Relaxed point defects in Ta3Si (P42/n)

Each is one defect in a periodic cell, named by the atoms that it adds and removes. Nearby atoms may have rearranged, and its site needn't be the most stable one. Unless it was free, the lattice is the bulk crystal's, which may come from another functional.

Mn in place of one Ta atom (MnSi16Ta47, net moment 1.7 μB), relaxed in PBEsol:
64
Lattice="0 0 10.3185 0 -10.125 -5.1592 10.125 0 5.1592" pbc="T T T"
Ta 2.711 -9.066 -2.712
Si 0.475 -7.878 -2.46
Ta 5.44 -9.491 -1.221
Si 2.838 -9.668 -0.165
Si 2.227 -5.52 -0.164
Ta 1.047 -7.782 0.129
Ta 4.021 -7.407 0.128
Ta 3.404 -3.553 1.138
Ta 1.679 -1.544 1.138
Ta 0.372 -4.437 1.227
Ta 9.56 -9.733 1.305
Ta 6.598 -8.446 1.45
Ta 8.636 -6.721 1.426
Ta 5.701 -5.431 1.363
Ta 2.743 -9.087 2.437
Ta 2.344 -6.12 2.444
Si 5.516 -2.827 2.428
Si 4.609 -7.287 2.744
Ta 7.776 -4.006 2.712
Si 0.505 -7.921 2.803
Ta 1.514 -3.422 3.731
Ta 3.537 -1.669 3.715
Ta 4.417 -4.694 3.809
Ta 0.636 -0.36 3.785
Ta 5.429 -9.483 3.944
Ta 9.765 -5.697 3.927
Ta 8.481 -8.6 4.002
Ta 6.735 -6.586 4.022
Si 2.747 -9.625 5.032
Si 2.179 -5.589 5.012
Ta 6.12 -2.712 5.038
Ta 9.079 -2.361 5.038
Mn 1.034 -7.757 5.263
Ta 3.99 -7.417 5.303
Si 7.905 -4.621 5.322
Si 7.311 -0.446 5.32
Ta 3.391 -3.557 6.285
Ta 1.663 -1.514 6.294
Ta 0.371 -4.402 6.391
Ta 4.698 -0.626 6.381
Ta 9.502 -9.74 6.524
Ta 5.702 -5.441 6.518
Ta 6.591 -8.446 6.605
Ta 8.65 -6.736 6.629
Ta 2.346 -6.115 7.612
Si 5.514 -2.826 7.585
Si 9.676 -2.225 7.581
Si 4.611 -7.29 7.901
Ta 7.781 -4.006 7.866
Ta 7.421 -1.038 7.867
Ta 1.526 -3.388 8.873
Ta 3.54 -1.642 8.892
Ta 4.437 -4.69 8.961
Ta 0.624 -0.366 8.971
Ta 9.772 -5.725 9.125
Ta 8.478 -8.593 9.191
Ta 6.743 -6.586 9.184
Ta 6.11 -2.698 10.192
Ta 9.078 -2.336 10.185
Si 7.899 -4.598 10.474
Si 7.298 -0.439 10.474
Ta 4.674 -0.621 11.532
Si 9.665 -2.217 12.745
Ta 7.409 -1.037 13.027

Mn in place of one Si atom (MnSi15Ta48), relaxed in PBEsol:
64
Lattice="0 0 10.3185 0 -10.125 -5.1592 10.125 0 5.1592" pbc="T T T"
Ta 2.609 -9.03 -2.678
Mn 0.504 -7.774 -2.608
Ta 5.433 -9.516 -1.228
Si 2.817 -9.678 -0.15
Si 2.24 -5.512 -0.127
Ta 1.019 -7.785 0.035
Ta 4.002 -7.418 0.112
Ta 3.4 -3.528 1.14
Ta 0.367 -4.427 1.229
Ta 1.67 -1.514 1.159
Ta 9.51 -9.735 1.39
Ta 6.549 -8.482 1.442
Ta 5.67 -5.431 1.355
Ta 8.586 -6.763 1.471
Si 5.514 -2.813 2.428
Ta 2.732 -9.078 2.451
Ta 2.345 -6.105 2.473
Si 0.469 -7.895 2.703
Si 4.603 -7.285 2.742
Ta 7.756 -4.01 2.709
Ta 1.51 -3.408 3.735
Ta 3.528 -1.669 3.716
Ta 4.426 -4.681 3.807
Ta 0.626 -0.401 3.811
Ta 5.432 -9.49 3.945
Ta 9.753 -5.681 3.919
Ta 8.505 -8.571 3.986
Ta 6.733 -6.57 4.02
Si 2.824 -9.668 5.011
Si 2.231 -5.525 5.016
Ta 6.113 -2.711 5.034
Ta 9.083 -2.342 5.037
Ta 1.034 -7.775 5.254
Ta 4.014 -7.414 5.292
Si 7.899 -4.596 5.321
Si 7.304 -0.452 5.318
Ta 3.396 -3.548 6.307
Ta 1.67 -1.54 6.304
Ta 0.36 -4.491 6.419
Ta 4.683 -0.645 6.378
Ta 9.517 -9.769 6.495
Ta 5.705 -5.437 6.522
Ta 6.605 -8.457 6.598
Ta 8.622 -6.719 6.588
Si 5.52 -2.833 7.586
Si 9.663 -2.239 7.589
Ta 2.359 -6.135 7.67
Si 4.62 -7.322 7.888
Ta 7.77 -4.014 7.882
Ta 7.41 -1.049 7.88
Ta 1.536 -3.403 8.886
Ta 3.55 -1.662 8.883
Ta 4.447 -4.687 8.975
Ta 0.634 -0.373 8.967
Ta 9.746 -5.7 9.097
Ta 8.464 -8.611 9.163
Ta 6.728 -6.589 9.175
Ta 6.116 -2.701 10.198
Ta 9.071 -2.373 10.199
Si 7.886 -4.625 10.488
Si 7.315 -0.441 10.463
Ta 4.69 -0.604 11.558
Si 9.677 -2.251 12.749
Ta 7.43 -1.047 13.016

One Ta vacancy (Si16Ta47), relaxed in PBEsol:
63
Lattice="0 0 10.3185 0 -10.125 -5.1592 10.125 0 5.1592" pbc="T T T"
Ta 2.745 -9.061 -2.702
Si 0.477 -7.896 -2.432
Ta 5.435 -9.488 -1.217
Si 2.84 -9.669 -0.166
Si 2.222 -5.519 -0.175
Ta 1.048 -7.788 0.145
Ta 4.02 -7.403 0.131
Ta 3.401 -3.551 1.124
Ta 1.675 -1.521 1.126
Ta 0.372 -4.432 1.221
Ta 9.538 -9.728 1.306
Ta 8.632 -6.715 1.443
Ta 5.703 -5.43 1.362
Ta 6.588 -8.433 1.458
Ta 2.765 -9.102 2.432
Ta 2.332 -6.11 2.438
Si 5.513 -2.831 2.421
Ta 7.77 -4.007 2.709
Si 4.597 -7.276 2.756
Si 0.55 -7.936 2.879
Ta 1.52 -3.427 3.731
Ta 3.531 -1.664 3.698
Ta 4.403 -4.682 3.804
Ta 0.638 -0.359 3.783
Ta 5.438 -9.481 3.947
Ta 9.773 -5.691 3.923
Ta 8.48 -8.601 4.031
Ta 6.734 -6.583 4.019
Si 2.744 -9.614 5.026
Si 2.139 -5.631 5.014
Ta 6.119 -2.713 5.028
Ta 9.071 -2.36 5.034
Ta 3.995 -7.412 5.324
Si 7.91 -4.625 5.321
Si 7.299 -0.441 5.326
Ta 3.387 -3.556 6.264
Ta 1.658 -1.505 6.291
Ta 0.363 -4.377 6.382
Ta 4.701 -0.636 6.377
Ta 9.502 -9.733 6.525
Ta 5.707 -5.445 6.508
Ta 6.588 -8.443 6.608
Ta 8.668 -6.741 6.63
Ta 2.336 -6.123 7.602
Si 5.515 -2.838 7.573
Si 9.677 -2.215 7.57
Si 4.614 -7.274 7.909
Ta 7.784 -4.001 7.865
Ta 7.416 -1.041 7.87
Ta 1.529 -3.379 8.866
Ta 3.561 -1.645 8.888
Ta 4.434 -4.694 8.953
Ta 0.629 -0.392 8.959
Ta 9.774 -5.721 9.104
Ta 8.472 -8.601 9.191
Ta 6.741 -6.588 9.192
Ta 6.11 -2.704 10.186
Ta 9.073 -2.328 10.169
Si 7.908 -4.596 10.469
Si 7.295 -0.443 10.482
Ta 4.684 -0.632 11.524
Si 9.654 -2.216 12.737
Ta 7.401 -1.038 13.033

One Si vacancy (Si15Ta48), relaxed in PBEsol:
63
Lattice="0 0 10.3185 0 -10.125 -5.1592 10.125 0 5.1592" pbc="T T T"
Ta 2.554 -9.013 -2.658
Ta 5.431 -9.502 -1.229
Si 2.822 -9.671 -0.156
Si 2.211 -5.539 -0.177
Ta 1.013 -7.808 0.085
Ta 3.998 -7.411 0.124
Ta 3.394 -3.54 1.121
Ta 0.367 -4.439 1.202
Ta 1.656 -1.507 1.163
Ta 9.515 -9.713 1.417
Ta 6.587 -8.455 1.441
Ta 5.688 -5.431 1.356
Ta 8.652 -6.746 1.476
Ta 2.346 -6.11 2.444
Si 5.515 -2.82 2.418
Ta 2.713 -9.082 2.453
Si 0.468 -7.893 2.744
Si 4.61 -7.293 2.739
Ta 7.771 -4.011 2.708
Ta 1.531 -3.409 3.702
Ta 3.537 -1.648 3.697
Ta 4.436 -4.691 3.799
Ta 0.625 -0.433 3.832
Ta 5.435 -9.493 3.942
Ta 9.763 -5.708 3.904
Ta 8.601 -8.552 3.951
Ta 6.753 -6.61 4.018
Si 2.811 -9.664 5.021
Si 2.227 -5.52 4.996
Ta 6.117 -2.703 5.033
Ta 9.074 -2.349 5.035
Ta 1.031 -7.762 5.33
Ta 4.004 -7.416 5.291
Si 7.9 -4.617 5.304
Si 7.317 -0.442 5.313
Ta 3.396 -3.555 6.297
Ta 1.668 -1.529 6.303
Ta 0.367 -4.443 6.384
Ta 4.694 -0.628 6.378
Ta 9.513 -9.755 6.526
Ta 5.693 -5.449 6.516
Ta 6.598 -8.444 6.604
Ta 8.62 -6.724 6.604
Ta 2.321 -6.153 7.599
Si 5.514 -2.829 7.587
Si 9.662 -2.257 7.582
Si 4.591 -7.32 7.895
Ta 7.763 -4.023 7.864
Ta 7.422 -1.046 7.856
Ta 1.526 -3.397 8.867
Ta 3.542 -1.657 8.881
Ta 4.419 -4.701 8.956
Ta 0.615 -0.368 8.976
Ta 9.766 -5.688 9.095
Ta 8.471 -8.594 9.199
Ta 6.722 -6.584 9.182
Ta 6.122 -2.696 10.196
Ta 9.065 -2.363 10.192
Si 7.33 -0.414 10.442
Si 7.899 -4.627 10.485
Ta 4.682 -0.589 11.563
Si 9.669 -2.235 12.744
Ta 7.418 -1.039 13.002
